Relaxed crystal structures

Rb3VO(CO3)(O2)2 (Cm), relaxed in r2SCAN+rVV10:
{"group": "Cm", "cell": {"a": 8.978, "b": 9.543, "c": 5.784, "beta": 122.62}, "sites": [["Rb", "2a", 0, 0, 0], ["Rb", "4b", 0.0339, 0.2812, 0.552], ["V", "2a", 0.4028, 0, 0.9156], ["C", "2a", 0.7376, 0, 0.256], ["O", "2a", 0.2971, 0, 0.5827], ["O", "2a", 0.6393, 0, 0.3551], ["O", "2a", 0.6497, 0, 0.9849], ["O", "2a", 0.9036, 0, 0.3997], ["O", "4b", 0.292, 0.1345, 0.0057], ["O", "4b", 0.4254, 0.2009, 0.9757]]}

RbC8 (Fddd), relaxed in r2SCAN+rVV10:
{"group": "Fddd", "origin": 1, "cell": {"a": 4.945, "b": 8.566, "c": 22.381}, "sites": [["Rb", "8a", 0, 0, 0], ["C", "32h", 0, 0.1666, 0.125], ["C", "32h", 0.0001, 0.3333, 0.1237]]}

Rb2C14(CO3) (P-6), relaxed in r2SCAN+rVV10:
{"group": "P-6", "cell": {"a": 6.495, "c": 6.387}, "sites": [["Rb", "1b", 0, 0, 0.5], ["Rb", "1f", "2/3", "1/3", 0.5], ["C", "1d", "1/3", "2/3", 0.5], ["O", "3k", 0.5349, 0.6724, 0.5], ["C", "1c", "1/3", "2/3", 0], ["C", "1e", "2/3", "1/3", 0], ["C", "3j", 0.1908, 0.2385, 0], ["C", "3j", 0.4762, 0.0947, 0], ["C", "3j", 0.8094, 0.7617, 0], ["C", "3j", 0.5233, 0.9042, 0]]}

RbAuC8 (P3m1), relaxed in r2SCAN+rVV10:
{"group": "P3m1", "cell": {"a": 4.917, "c": 7.684}, "sites": [["Rb", "1a", 0, 0, 0.3576], ["Au", "1b", "1/3", "2/3", 0.5503], ["C", "1b", "1/3", "2/3", -0.0463], ["C", "1c", "2/3", "1/3", -0.0467], ["C", "3d", 0.1667, 0.8333, -0.0462], ["C", "3d", 0.8333, 0.1667, -0.0466]]}

Rb2Si2C8O5 (R3), relaxed in r2SCAN+rVV10:
{"group": "R3", "cell": {"a": 4.908, "c": 33.635}, "sites": [["Rb", "3a", 0, 0, 0.0692], ["Rb", "3a", 0, 0, 0.9246], ["Si", "3a", 0, 0, 0.6823], ["Si", "3a", 0, 0, 0.3117], ["O", "3a", 0, 0, 0.7291], ["O", "3a", 0, 0, 0.2648], ["O", "9b", 0.3856, 0, -0.003], ["C", "3a", 0, 0, 0.8287], ["C", "3a", 0, 0, 0.4958], ["C", "9b", 0.1667, 0.8333, 0.1625], ["C", "9b", 0.8333, 0.1667, 0.1624]]}

Rb2NiC2 (P-3m1), relaxed in r2SCAN+rVV10:
{"group": "P-3m1", "cell": {"a": 5.345, "c": 4.887}, "sites": [["Ni", "1a", 0, 0, 0], ["Rb", "2d", "1/3", "2/3", 0.2871], ["C", "2c", 0, 0, 0.3691]]}

RbK3Pt2C4 (P3m1), relaxed in r2SCAN+rVV10:
{"group": "P3m1", "cell": {"a": 5.149, "c": 10.401}, "sites": [["Pt", "1a", 0, 0, 0], ["Pt", "1a", 0, 0, 0.5006], ["C", "1a", 0, 0, 0.1898], ["C", "1a", 0, 0, 0.3113], ["C", "1a", 0, 0, 0.6895], ["C", "1a", 0, 0, 0.8112], ["Rb", "1b", "1/3", "2/3", 0.147], ["K", "1b", "1/3", "2/3", 0.6421], ["K", "1c", "2/3", "1/3", 0.3655], ["K", "1c", "2/3", "1/3", 0.8625]]}

RbNa3Pd2C4 (P21/m), relaxed in r2SCAN+rVV10:
{"group": "P2_1/m", "cell": {"a": 16.142, "b": 4.597, "c": 5.249, "beta": 90.02}, "sites": [["Pd", "2e", 0.1544, 0.25, 0.0304], ["C", "2e", 0.1534, 0.25, 0.4092], ["C", "2e", 0.1562, 0.25, 0.649], ["Pd", "2e", 0.3846, 0.75, 0.0157], ["C", "2e", 0.3861, 0.75, 0.3956], ["C", "2e", 0.3835, 0.75, 0.6356], ["Rb", "2e", 0.9569, 0.25, 0.2678], ["Na", "2e", 0.3114, 0.25, 0.7407], ["Na", "2e", 0.2284, 0.75, 0.3193], ["Na", "2e", 0.5402, 0.75, 0.7149]]}

RbNa3Pt2C4 (P21/m), relaxed in r2SCAN+rVV10:
{"group": "P2_1/m", "cell": {"a": 16.252, "b": 4.635, "c": 5.191, "beta": 89.97}, "sites": [["Pt", "2e", 0.153, 0.25, 0.0383], ["C", "2e", 0.1532, 0.25, 0.4161], ["C", "2e", 0.155, 0.25, 0.6596], ["Pt", "2e", 0.3846, 0.75, 0.0161], ["C", "2e", 0.3856, 0.75, 0.3943], ["C", "2e", 0.3836, 0.75, 0.638], ["Rb", "2e", 0.9566, 0.25, 0.27], ["Na", "2e", 0.3103, 0.25, 0.7508], ["Na", "2e", 0.2282, 0.75, 0.3077], ["Na", "2e", 0.5403, 0.75, 0.7226]]}

RbNa3Pt2C4 (P21/m), relaxed in r2SCAN:
{"group": "P2_1/m", "cell": {"a": 16.437, "b": 4.683, "c": 5.194, "beta": 89.93}, "sites": [["Pt", "2e", 0.1529, 0.25, 0.0451], ["C", "2e", 0.1533, 0.25, 0.423], ["C", "2e", 0.155, 0.25, 0.6664], ["Pt", "2e", 0.3848, 0.75, 0.0172], ["C", "2e", 0.3858, 0.75, 0.3954], ["C", "2e", 0.3837, 0.75, 0.639], ["Rb", "2e", 0.9551, 0.25, 0.2693], ["Na", "2e", 0.3097, 0.25, 0.7558], ["Na", "2e", 0.2289, 0.75, 0.3074], ["Na", "2e", 0.5399, 0.75, 0.7235]]}

RbNa3Pt2C4 (Pm), relaxed in r2SCAN+rVV10:
{"group": "Pm", "cell": {"a": 8.364, "b": 4.634, "c": 5.185, "beta": 91.71}, "sites": [["Pt", "1a", 0, 0, 0], ["C", "1a", -0.0038, 0, 0.3784], ["C", "1a", 0.0028, 0, 0.6225], ["Pt", "1b", 0.5466, 0.5, -0.0422], ["C", "1b", 0.5551, 0.5, 0.3372], ["C", "1b", 0.5489, 0.5, 0.5807], ["Rb", "1a", 0.3491, 0, 0.3018], ["Na", "1b", 0.1695, 0.5, 0.7753], ["Na", "1b", 0.854, 0.5, 0.2733], ["Na", "1a", 0.6938, 0, 0.7055]]}

RbNa3Pt2C4 (C2), relaxed in r2SCAN+rVV10:
{"group": "C2", "cell": {"a": 8.018, "b": 6.446, "c": 16.149, "beta": 87.87}, "sites": [["Pt", "4c", 0.1274, 0.125, 0.1498], ["C", "4c", 0.3187, 0.3093, 0.1502], ["C", "4c", 0.4427, 0.4301, 0.15], ["Pt", "4c", 0.0876, 0.3676, 0.387], ["C", "4c", 0.9029, 0.5626, 0.3876], ["C", "4c", 0.7743, 0.676, 0.386], ["Rb", "4c", 0.7166, 0.189, 0.0487], ["Na", "4c", -0.0542, 0.4921, 0.2291], ["Na", "4c", -0.0625, -0.026, 0.3061], ["Na", "4c", 0.7235, 0.2653, 0.4585]]}
